Relaxed structures: Fm-3m Pt(110) on Pm-3m PbTiO3(110)

6 cells of Pt(110) on 3 of PbTiO3(110), with [1-11] along [1-11]; the film is strained by −0.1% and −0.1% in the plane and +0.5% along its normal. The learned potential PET-MAD placed the film on the substrate, for up to three pairs of terminations. DFT then relaxed up to 6 Å on each side of the interface, with the rest of the substrate held and the rest of the film rigid, and the same atoms of each slab alone.

The interface (O63Pb21Pt54Ti21), relaxed in r2SCAN+rVV10:
159
Lattice="3.9296 5.5573 0 -7.8592 5.5573 0 0 0 46.08" pbc="T T F"
O -1.952 3.833 7.12
O 1.977 3.833 7.12
O -1.952 9.391 7.12
Pb -3.912 4.952 7.578
Pb 0.018 4.952 7.578
Pb -3.912 10.509 7.578
O -3.921 2.857 8.574
O 0.009 2.857 8.574
O -3.921 8.415 8.574
Ti -1.95 2.837 8.753
Ti 1.98 2.837 8.753
Ti -1.95 8.394 8.753
O -5.886 6.783 9.73
O -1.956 6.783 9.73
O 1.974 6.783 9.73
O -1.967 4.083 10.026
O 1.962 4.083 10.026
O -1.967 9.64 10.026
Ti -5.807 5.706 11.229
Ti -1.877 5.706 11.229
Ti 2.053 5.706 11.229
Pb -3.885 3.034 11.446
Pb 0.045 3.034 11.446
O -3.938 5.512 11.368
O -0.008 5.512 11.368
Pb -3.885 8.591 11.446
O -3.938 11.069 11.368
O -1.965 1.389 12.688
O -5.894 4.168 12.688
O -1.965 4.168 12.688
O 1.965 4.168 12.688
O -5.894 6.947 12.688
O -1.965 6.947 12.688
Pb 0 0 14.077
O -3.93 2.779 14.077
Ti -1.965 2.779 14.077
O 0 2.779 14.077
Ti 1.965 2.779 14.077
Pb -3.93 5.557 14.077
Pb 0 5.557 14.077
O -3.93 8.336 14.077
Ti -1.965 8.336 14.077
O -1.965 1.389 15.467
O -5.894 4.168 15.467
O -1.965 4.168 15.467
O 1.965 4.168 15.467
O -5.894 6.947 15.467
O -1.965 6.947 15.467
O 0 0 16.856
Pb -3.93 2.779 16.856
Pb 0 2.779 16.856
Ti -5.894 5.557 16.856
O -3.93 5.557 16.856
Ti -1.965 5.557 16.856
O 0 5.557 16.856
Ti 1.965 5.557 16.856
Pb -3.93 8.336 16.856
O -1.965 1.389 18.245
O -5.894 4.168 18.245
O -1.965 4.168 18.245
O 1.965 4.168 18.245
O -5.894 6.947 18.245
O -1.965 6.947 18.245
Pb 0 0 19.635
O -3.93 2.779 19.635
Ti -1.965 2.779 19.635
O 0 2.779 19.635
Ti 1.965 2.779 19.635
Pb -3.93 5.557 19.635
Pb 0 5.557 19.635
O -3.93 8.336 19.635
Ti -1.965 8.336 19.635
O -1.935 1.375 21.038
O 1.985 4.107 21.003
O -5.846 4.168 20.983
O -1.97 4.165 20.986
O -5.898 6.926 21.094
O -1.939 6.971 21.088
Pb -4.01 8.496 22.227
Pb -3.953 2.927 22.313
Pb -0.05 2.972 22.269
O 0.042 5.432 22.278
O -3.884 5.56 22.431
O -3.931 10.975 22.375
Ti -5.956 5.601 22.476
Ti -2.016 5.641 22.481
Ti 1.911 5.681 22.477
O -1.96 4.008 23.625
O -1.891 9.487 23.636
O 1.867 4.056 23.803
O 1.9 6.868 23.883
O -1.598 6.72 24.008
O -6.051 6.603 24.06
O -3.994 8.027 24.783
Ti -2.249 8.264 24.931
Ti 1.876 2.722 25.016
Ti -1.803 3.05 25.142
O -0.018 2.544 25.291
Pb 0.247 5.855 25.547
Pb -3.952 11.045 25.518
O -3.516 2.638 25.898
Pb -4.103 5.393 26.14
O -1.654 4.628 26.166
O -2.2 9.442 26.352
O 2.233 3.43 26.695
Pt 1.631 5.092 27.948
Pt -5.059 7.346 27.887
Pt -2.359 8.065 27.892
Pt -3.69 3.237 28.014
Pt 0.3 0.658 28.099
Pt -1.163 4.172 28.092
Pt -3.087 5.814 29.138
Pt -1.752 1.834 29.287
Pt -5.606 4.861 29.274
Pt -0.43 6.504 29.252
Pt 0.846 2.923 29.435
Pt -4.252 9.456 29.417
Pt -3.7 3.378 30.645
Pt -1.138 4.277 30.72
Pt -4.975 7.119 30.734
Pt -2.33 8.003 30.706
Pt 0.255 0.604 30.834
Pt 1.528 5.204 30.785
Pt -1.759 1.993 32.109
Pt -5.62 4.757 32.112
Pt -3.033 5.679 32.073
Pt -0.433 6.61 32.113
Pt 0.895 2.91 32.171
Pt -4.318 9.381 32.156
Pt 0.246 0.589 33.534
Pt -3.684 3.368 33.534
Pt -1.064 4.294 33.534
Pt 1.556 5.22 33.534
Pt -4.994 7.073 33.534
Pt -2.374 7.999 33.534
Pt -1.718 1.979 34.901
Pt 0.902 2.906 34.901
Pt -5.647 4.758 34.901
Pt -3.027 5.684 34.901
Pt -0.408 6.61 34.901
Pt -4.337 9.389 34.901
Pt 0.249 0.59 36.29
Pt -3.68 3.369 36.29
Pt -1.061 4.295 36.29
Pt 1.559 5.221 36.29
Pt -4.99 7.074 36.29
Pt -2.371 8 36.29
Pt -1.714 1.978 37.791
Pt 0.906 2.904 37.791
Pt -5.643 4.756 37.791
Pt -3.024 5.682 37.791
Pt -0.404 6.609 37.791
Pt -4.334 9.387 37.791
Pt 0.252 0.589 38.974
Pt -3.678 3.367 38.974
Pt -1.058 4.293 38.974
Pt 1.562 5.22 38.974
Pt -4.988 7.072 38.974
Pt -2.368 7.998 38.974

The strained slab of Fm-3m Pt(110) alone (Pt54), relaxed in r2SCAN+rVV10:
54
Lattice="3.9296 5.5573 0 -7.8592 5.5573 0 0 0 24" pbc="T T F"
Pt 0.256 0.594 6.587
Pt -3.673 3.373 6.587
Pt -1.054 4.299 6.587
Pt 1.566 5.225 6.587
Pt -4.983 7.077 6.587
Pt -2.363 8.004 6.587
Pt -1.709 1.983 7.75
Pt 0.911 2.909 7.75
Pt -5.639 4.762 7.75
Pt -3.019 5.688 7.75
Pt -0.399 6.614 7.75
Pt -4.329 9.393 7.75
Pt 0.255 0.594 9.272
Pt -3.675 3.372 9.272
Pt -1.055 4.299 9.272
Pt 1.565 5.225 9.272
Pt -4.985 7.077 9.272
Pt -2.365 8.004 9.272
Pt -1.71 1.983 10.6
Pt 0.909 2.909 10.6
Pt -5.64 4.762 10.6
Pt -3.02 5.688 10.6
Pt -0.4 6.614 10.6
Pt -4.33 9.393 10.6
Pt 0.255 0.594 12.009
Pt -3.675 3.373 12.009
Pt -1.055 4.299 12.009
Pt 1.564 5.225 12.009
Pt -4.985 7.077 12.009
Pt -2.365 8.004 12.009
Pt -1.709 1.984 13.376
Pt 0.911 2.91 13.376
Pt -5.639 4.763 13.376
Pt -3.019 5.689 13.376
Pt -0.399 6.615 13.376
Pt -4.329 9.394 13.376
Pt 0.258 0.595 14.766
Pt -3.672 3.374 14.766
Pt -1.052 4.3 14.766
Pt 1.567 5.226 14.766
Pt -4.982 7.079 14.766
Pt -2.362 8.005 14.766
Pt -1.705 1.982 16.267
Pt 0.915 2.909 16.267
Pt -5.635 4.761 16.267
Pt -3.015 5.687 16.267
Pt -0.395 6.613 16.267
Pt -4.325 9.392 16.267
Pt 0.26 0.594 17.449
Pt -3.669 3.372 17.449
Pt -1.05 4.298 17.449
Pt 1.57 5.224 17.449
Pt -4.979 7.077 17.449
Pt -2.359 8.003 17.449
